Relaxed crystal structures

Zr5Ti7O24 (Pc), relaxed in HSE06:
{"group": "Pc", "cell": {"a": 5.353, "b": 14.325, "c": 11.346, "beta": 118.19}, "sites": [["Zr", "2a", 0, 0.0797, 0], ["Zr", "2a", 0.0033, 0.2514, 0.4674], ["Zr", "2a", 0.2957, 0.2569, 0.2228], ["Zr", "2a", 0.5017, 0.2551, 0.9726], ["Zr", "2a", 0.7873, 0.2513, 0.7174], ["Ti", "2a", 0.3065, 0.4179, 0.6863], ["Ti", "2a", 0.3594, 0.0834, 0.7496], ["Ti", "2a", 0.4208, 0.4206, 0.4374], ["Ti", "2a", 0.4754, 0.0846, 0.4938], ["Ti", "2a", 0.8106, 0.4222, 0.1871], ["Ti", "2a", 0.8486, 0.0843, 0.2431], ["Ti", "2a", 0.922, 0.4192, 0.9364], ["O", "2a", 0.0235, 0.3301, 0.628], ["O", "2a", 0.0637, 0.3404, 0.3317], ["O", "2a", 0.0802, 0.0071, 0.171], ["O", "2a", 0.0865, 0.3318, 0.8761], ["O", "2a", 0.084, 0.0219, 0.4055], ["O", "2a", 0.1948, 0.4887, 0.52], ["O", "2a", 0.2024, 0.1684, 0.8164], ["O", "2a", 0.2047, 0.4902, 0.2709], ["O", "2a", 0.2307, 0.1682, 0.3526], ["O", "2a", 0.2858, 0.1816, 0.0661], ["O", "2a", 0.3226, 0.1611, 0.6014], ["O", "2a", 0.457, 0.3379, 0.5817], ["O", "2a", 0.5207, 0.338, 0.1279], ["O", "2a", 0.5601, 0.3392, 0.8328], ["O", "2a", 0.5615, 0.0034, 0.6537], ["O", "2a", 0.5815, 0.0081, 0.9102], ["O", "2a", 0.596, 0.3345, 0.3799], ["O", "2a", 0.6983, 0.4903, 0.0207], ["O", "2a", 0.7025, 0.487, 0.7698], ["O", "2a", 0.7024, 0.1738, 0.3116], ["O", "2a", 0.7182, 0.1629, 0.8457], ["O", "2a", 0.7683, 0.1702, 0.5615], ["O", "2a", 0.8257, 0.1647, 0.1026], ["O", "2a", 0.9548, 0.3396, 0.0816]]}

AlTi2O5 (Cmcm), relaxed in HSE06:
{"group": "Cmcm", "cell": {"a": 3.696, "b": 9.786, "c": 9.625}, "sites": [["Al", "4c", 0, 0.1923, 0.25], ["Ti", "8f", 0, 0.1306, 0.5688], ["O", "4c", 0, 0.7441, 0.25], ["O", "8f", 0, 0.0554, 0.1182], ["O", "8f", 0, 0.3143, 0.0834]]}

Pb2Ti3O8 (C2/m), relaxed in HSE06:
{"group": "C2/m", "cell": {"a": 12.785, "b": 5.976, "c": 5.13, "beta": 109.78}, "sites": [["Pb", "4i", 0.3066, 0, 0.8419], ["Ti", "2a", 0, 0, 0], ["Ti", "4h", 0, 0.2571, 0.5], ["O", "4i", 0.0818, 0, 0.3964], ["O", "4i", 0.4077, 0, 0.5408], ["O", "8j", 0.0856, 0.2295, 0.8915]]}

Pb3TiO5 (P21), relaxed in HSE06:
{"group": "P2_1", "cell": {"a": 5.552, "b": 10.713, "c": 5.722, "beta": 94.15}, "sites": [["Pb", "2a", 0.0398, -0.0134, 0.0074], ["Pb", "2a", -0.0002, 0.2618, 0.4999], ["Pb", "2a", 0.4656, 0.5, 0.5619], ["Ti", "2a", 0.4556, 0.2727, 0.0574], ["O", "2a", 0.1607, 0.9359, 0.3789], ["O", "2a", 0.2268, 0.8131, 0.8804], ["O", "2a", 0.3191, 0.3482, 0.794], ["O", "2a", 0.297, 0.3387, 0.2961], ["O", "2a", 0.4056, 0.1077, 0.0541]]}

TiSn2O6 (P-421m), relaxed in HSE06:
{"group": "P-42_1m", "cell": {"a": 4.693, "c": 9.355}, "sites": [["Ti", "2c", 0, 0.5, 0.0776], ["Sn", "2c", 0, 0.5, 0.4129], ["Sn", "2c", 0, 0.5, 0.7568], ["O", "4e", 0.3013, 0.8013, 0.0733], ["O", "4e", 0.3062, 0.8062, 0.4146], ["O", "4e", 0.3092, 0.8092, 0.7607]]}
